Relaxed structures from a DFT study of a (100) superlattice of rutile TiO2 and SiO2; 1 and 3 cation planes in turn, stress-free

They can include metastable forms, forms that only their symmetry keeps from distorting, and reference structures, such as a clean host or a free molecule. Many lattices were held, and may come from another functional. Learned potentials proposed many of the starting structures, and made any amorphous part.

A crystal, started in the rutile structure (TiSi3O8), relaxed in PBEsol with the lattice free:
{"group": "P2/m", "cell": {"a": 4.295, "b": 2.732, "c": 8.667, "beta": 90.08}, "sites": [["O", "2m", 0.1899, 0, 0.5942], ["O", "2m", 0.2161, 0, 0.1077], ["O", "2n", 0.3064, 0.5, 0.3556], ["O", "2n", 0.3119, 0.5, 0.8308], ["Si", "1f", 0, 0.5, 0.5], ["Si", "2m", 0.4969, 0, 0.7377], ["Ti", "1b", 0, 0.5, 0]]}

A crystal, started in the rutile structure (TiSi3O8), relaxed in r2SCAN+rVV10 with the lattice free:
{"group": "P2/m", "cell": {"a": 4.276, "b": 2.727, "c": 8.631, "beta": 90.11}, "sites": [["O", "2m", 0.1904, 0, 0.5941], ["O", "2m", 0.217, 0, 0.1082], ["O", "2n", 0.3059, 0.5, 0.3559], ["O", "2n", 0.3122, 0.5, 0.8304], ["Si", "1f", 0, 0.5, 0.5], ["Si", "2m", 0.4969, 0, 0.7374], ["Ti", "1b", 0, 0.5, 0]]}

A crystal, started in the rutile structure (TiSi3O8), relaxed in LDA with the lattice free:
{"group": "P2/m", "cell": {"a": 4.261, "b": 2.718, "c": 8.6, "beta": 90.05}, "sites": [["O", "2m", 0.1903, 0, 0.5944], ["O", "2m", 0.2169, 0, 0.1077], ["O", "2n", 0.3061, 0.5, 0.3558], ["O", "2n", 0.311, 0.5, 0.831], ["Si", "1f", 0, 0.5, 0.5], ["Si", "2m", 0.4967, 0, 0.7378], ["Ti", "1b", 0, 0.5, 0]]}
